Relaxed crystal structures

Sb2Si3O9 (P63/m), relaxed in r2SCAN+rVV10:
{"group": "P6_3/m", "cell": {"a": 6.879, "c": 9.147}, "sites": [["Sb", "4f", "1/3", "2/3", 0.0188], ["Si", "6h", 0.2799, 0.0753, 0.25], ["O", "6h", 0.0656, 0.8189, 0.25], ["O", "12i", 0.0995, 0.678, 0.6038]]}

Ca3SiBr2 (Immm), relaxed in r2SCAN+rVV10:
{"group": "Immm", "cell": {"a": 4.347, "b": 5.878, "c": 13.347}, "sites": [["Ca", "2a", 0, 0, 0], ["Ca", "4i", 0, 0, 0.3594], ["Si", "2d", 0.5, 0, 0.5], ["Br", "4j", 0.5, 0, 0.1808]]}

Ca3SiBr2 (C2/m), relaxed in r2SCAN+rVV10:
{"group": "C2/m", "cell": {"a": 7.536, "b": 13.035, "c": 7.46, "beta": 109.46}, "sites": [["Si", "4g", 0, 0.1677, 0], ["Br", "2b", 0, 0.5, 0], ["Br", "2c", 0, 0, 0.5], ["Br", "4h", 0, 0.6526, 0.5], ["Ca", "4i", 0.2121, 0, 0.2145], ["Ca", "8j", 0.2529, 0.3197, 0.2178]]}

Ba4MgSi2N6 (Fddd), relaxed in r2SCAN+rVV10:
{"group": "Fddd", "origin": 2, "cell": {"a": 7.869, "b": 11.294, "c": 20.336}, "sites": [["Ba", "16g", 0.125, 0.125, 0.2942], ["Ba", "16g", 0.125, 0.125, 0.4746], ["Mg", "8a", 0.125, 0.125, 0.125], ["Si", "16e", 0.4669, 0.125, 0.125], ["N", "16f", 0.125, 0.5091, 0.125], ["N", "32h", 0.0852, 0.3704, 0.4433]]}

Ba4BeSi2N6 (Fddd), no spin, relaxed in r2SCAN+rVV10:
{"group": "Fddd", "origin": 2, "cell": {"a": 7.571, "b": 11.32, "c": 20.122}, "sites": [["Ba", "16g", 0.125, 0.125, 0.2963], ["Ba", "16g", 0.125, 0.125, 0.4742], ["Be", "8a", 0.125, 0.125, 0.125], ["Si", "16e", 0.4599, 0.125, 0.125], ["N", "16f", 0.125, 0.5099, 0.125], ["N", "32h", 0.0682, 0.3663, 0.4411]]}
